Relaxed structures: I4/mmm In(101) on Pm-3m NbRh3(100)

5 cells of In(101) on 3 of NbRh3(100), with [1-3-1] along [011]; the film is strained by −1.4% and −4.9% in the plane and +5.1% along its normal. The learned potential PET-MAD placed the film on the substrate, for up to three pairs of terminations. DFT then relaxed up to 6 Å on each side of the interface, with the rest of the substrate held and the rest of the film rigid, and the same atoms of each slab alone.

The interface (In25Nb9Rh27), relaxed in r2SCAN+rVV10:
61
Lattice="3.8597 3.8597 0 -7.7194 3.8597 0 0 0 38.4" pbc="T T F"
Rh -1.93 1.93 7.613
Rh 1.93 1.93 7.613
Rh -1.93 5.789 7.613
Nb -7.717 3.859 7.66
Nb -3.857 3.859 7.66
Nb 0.002 3.859 7.66
Rh -0.001 1.928 9.472
Rh -5.791 3.86 9.473
Rh -1.932 3.86 9.473
Rh 1.928 3.86 9.473
Rh -3.86 5.788 9.472
Rh -0.001 5.788 9.472
Rh -1.929 1.93 11.422
Rh 1.93 1.93 11.422
Rh -1.929 5.789 11.422
Nb -0.001 0.001 11.46
Nb -3.86 3.86 11.46
Nb -0.001 3.86 11.46
Rh -3.864 1.934 13.33
Rh 0 1.93 13.334
Rh -5.787 3.854 13.332
Rh -1.932 3.866 13.332
Rh 1.93 3.861 13.337
Rh -3.855 5.785 13.33
Nb -0.003 0.006 15.328
Rh -1.946 1.947 15.257
Nb -3.858 3.86 15.342
Nb 0.005 3.856 15.329
Rh -5.772 5.774 15.255
Rh -1.929 5.791 15.3
Rh 0.001 1.931 17.09
Rh 1.932 3.861 17.087
Rh -1.92 3.849 17.154
Rh -5.796 3.873 17.154
Rh -3.868 5.801 17.151
Rh 0.013 5.782 17.154
In -1.686 1.687 19.164
In 1.679 2.185 19.168
In -3.862 3.866 19.155
In -0.696 4.556 19.427
In -3.188 7.051 19.422
In -1.523 1.567 22.096
In 1.579 2.333 22.106
In -3.832 3.876 22.159
In -0.75 4.651 22.279
In -3.049 6.967 22.278
In -1.57 1.572 25.211
In 1.518 2.344 25.211
In -3.885 3.888 25.211
In -0.798 4.66 25.211
In -3.114 6.976 25.211
In -3.35 2.071 28.009
In -0.263 2.843 28.009
In 2.825 3.615 28.009
In -5.666 4.387 28.009
In -2.578 5.159 28.009
In 0.275 1.042 30.8
In -5.128 2.586 30.8
In -2.041 3.358 30.8
In 1.047 4.13 30.8
In -4.356 5.674 30.8

The strained slab of I4/mmm In(101) alone (In25), relaxed in r2SCAN+rVV10:
25
Lattice="3.8597 3.8597 0 -7.7194 3.8597 0 0 0 25.6" pbc="T T F"
In -3.421 2.126 7.215
In -0.333 2.898 7.216
In 2.755 3.669 7.211
In -5.737 4.441 7.21
In -2.649 5.213 7.212
In 0.224 1.172 9.948
In -5.18 2.717 9.948
In -2.092 3.49 9.95
In 0.996 4.261 9.949
In -4.409 5.805 9.946
In -1.576 1.568 12.801
In 1.512 2.34 12.801
In -3.892 3.884 12.801
In -0.804 4.656 12.801
In -3.12 6.972 12.801
In -3.357 2.067 15.599
In -0.269 2.839 15.599
In 2.819 3.611 15.599
In -5.673 4.383 15.599
In -2.585 5.155 15.599
In 0.269 1.039 18.39
In -5.135 2.583 18.39
In -2.047 3.354 18.39
In 1.041 4.126 18.39
In -4.363 5.67 18.39

The interface (In25Nb9Rh27), relaxed in r2SCAN+rVV10:
61
Lattice="3.8597 3.8597 0 -7.7194 3.8597 0 0 0 38.4" pbc="T T F"
Rh -3.858 1.93 7.67
Rh 0.002 1.93 7.67
Rh -5.787 3.857 7.67
Rh -1.927 3.857 7.67
Rh 1.932 3.857 7.67
Rh -3.858 5.789 7.67
Nb 0 0 9.426
Nb -3.859 3.859 9.426
Nb 0 3.859 9.426
Rh -1.93 1.929 9.468
Rh 1.93 1.929 9.468
Rh -1.93 5.788 9.468
Rh 0.001 1.929 11.403
Rh -5.791 3.859 11.404
Rh -1.931 3.859 11.404
Rh 1.929 3.859 11.404
Rh -3.859 5.788 11.403
Rh 0.001 5.788 11.403
Rh -1.929 1.93 13.327
Nb -7.715 3.861 13.28
Nb -3.863 3.858 13.28
Nb 0.001 3.86 13.28
Rh -5.784 5.79 13.33
Rh -1.934 5.788 13.33
Rh -3.861 1.937 15.278
Rh 0.002 1.923 15.28
Rh -5.787 3.86 15.279
Rh -1.924 3.863 15.292
Rh 1.926 3.857 15.287
Rh -3.857 5.791 15.306
Nb -0.003 3.86 17.048
Nb -3.841 3.879 17.063
Nb -3.87 7.706 17.06
Rh -1.931 1.924 17.202
Rh 1.907 1.912 17.238
Rh -1.901 5.814 17.244
In -0.334 2.152 19.407
In -5.802 3.902 19.373
In 0.269 5.637 19.383
In 2.454 3.219 19.555
In -2.591 4.649 19.591
In -0.46 2.315 22.341
In -5.859 3.853 22.307
In 0.312 5.398 22.322
In 2.627 3.083 22.44
In -2.767 4.606 22.462
In 0.008 0.581 25.107
In -2.307 2.897 25.107
In 0.78 3.669 25.107
In -4.623 5.213 25.107
In -1.536 5.984 25.107
In -1.772 1.08 27.905
In 1.315 1.852 27.905
In -4.088 3.395 27.905
In -1.001 4.168 27.905
In -3.316 6.483 27.905
In -0.463 2.367 30.696
In 2.625 3.139 30.696
In -5.866 3.911 30.696
In -2.778 4.683 30.696
In 0.309 5.455 30.696
